Relaxed point defects in V3SiC2 (P63/mmc)

Each is one defect in a periodic cell, named by the atoms that it adds and removes. Nearby atoms may have rearranged, and its site needn't be the most stable one. Unless it was free, the lattice is the bulk crystal's, which may come from another functional.

One interstitial Cu atom (C36CuSi18V54), relaxed in r2SCAN with the lattice free:
109
Lattice="4.4008 7.6224 0 4.4008 -7.6224 0 0 0 -17.0009" pbc="T T T"
V 1.478 -2.538 -16.963
V 4.402 -2.542 -16.987
V 7.325 -2.538 -16.963
V 2.937 -0.004 -16.987
V 5.867 -0.004 -16.987
V 4.402 2.526 -16.963
C 4.402 -4.238 -15.775
C 2.939 -1.694 -15.755
C 5.865 -1.694 -15.755
C 1.468 0.844 -15.775
C 4.402 0.839 -15.755
C 7.336 0.844 -15.775
C 2.93 3.382 -15.757
C 5.874 3.382 -15.757
C 4.402 5.931 -15.757
V 4.402 -5.931 -14.705
V 2.939 -3.395 -14.683
V 5.865 -3.395 -14.683
V 1.466 -0.844 -14.683
V 4.402 -0.85 -14.674
V 7.338 -0.844 -14.683
V 2.929 1.69 -14.683
V 5.874 1.69 -14.683
V 4.402 4.232 -14.671
Si 4.402 -7.607 -12.763
Si 2.951 -5.094 -12.763
Si 5.853 -5.094 -12.763
Si 4.402 -2.555 -12.763
Si 1.474 -2.54 -12.763
Si 7.33 -2.54 -12.763
Si 2.925 0.003 -12.763
Si 5.878 0.003 -12.763
Si 4.402 2.531 -12.763
V 4.402 -0.85 -10.852
V 4.402 4.232 -10.856
V 4.402 -5.931 -10.821
V 2.939 -3.395 -10.843
V 5.865 -3.395 -10.843
V 1.466 -0.844 -10.843
V 7.338 -0.844 -10.843
V 2.929 1.69 -10.843
V 5.874 1.69 -10.843
C 4.402 -4.238 -9.751
C 2.939 -1.694 -9.771
C 5.865 -1.694 -9.771
C 1.468 0.844 -9.751
C 4.402 0.839 -9.771
C 7.336 0.844 -9.751
C 2.93 3.382 -9.769
C 5.874 3.382 -9.769
C 4.402 5.931 -9.769
V 1.478 -2.538 -8.563
V 7.325 -2.538 -8.563
V 4.402 2.526 -8.563
V 4.402 -7.618 -8.527
V 2.942 -5.088 -8.527
V 5.862 -5.088 -8.527
V 4.402 -2.542 -8.539
V 2.937 -0.004 -8.539
V 5.867 -0.004 -8.539
C 4.402 4.232 -7.378
C 4.402 -5.931 -7.276
C 2.95 -3.389 -7.312
C 5.854 -3.389 -7.312
C 1.477 -0.838 -7.312
C 4.402 -0.85 -7.304
C 7.327 -0.838 -7.312
C 2.929 1.677 -7.312
C 5.874 1.677 -7.312
V 2.963 3.401 -6.313
V 5.841 3.401 -6.313
V 4.402 5.893 -6.313
V 4.402 -4.205 -6.2
V 2.94 -1.694 -6.228
V 5.864 -1.694 -6.228
V 1.497 0.828 -6.2
V 4.402 0.838 -6.228
V 7.307 0.828 -6.2
Cu 4.402 -5.931 -4.263
Si 4.402 -2.473 -4.263
Si 2.997 -0.039 -4.263
Si 5.807 -0.039 -4.263
Si 4.402 2.623 -4.263
Si 1.885 2.778 -4.263
Si 6.919 2.778 -4.263
Si 3.009 5.036 -4.263
Si 5.795 5.036 -4.263
Si 4.402 7.138 -4.263
V 4.402 -4.205 -2.325
V 2.94 -1.694 -2.297
V 5.864 -1.694 -2.297
V 1.497 0.828 -2.325
V 4.402 0.838 -2.297
V 7.307 0.828 -2.325
V 2.963 3.401 -2.212
V 5.841 3.401 -2.212
V 4.402 5.893 -2.212
C 4.402 -5.931 -1.249
C 2.95 -3.389 -1.213
C 5.854 -3.389 -1.213
C 1.477 -0.838 -1.213
C 4.402 -0.85 -1.221
C 7.327 -0.838 -1.213
C 2.929 1.677 -1.213
C 5.874 1.677 -1.213
C 4.402 4.232 -1.147
V 4.402 -7.618 0.001
V 2.942 -5.088 0.001
V 5.862 -5.088 0.001
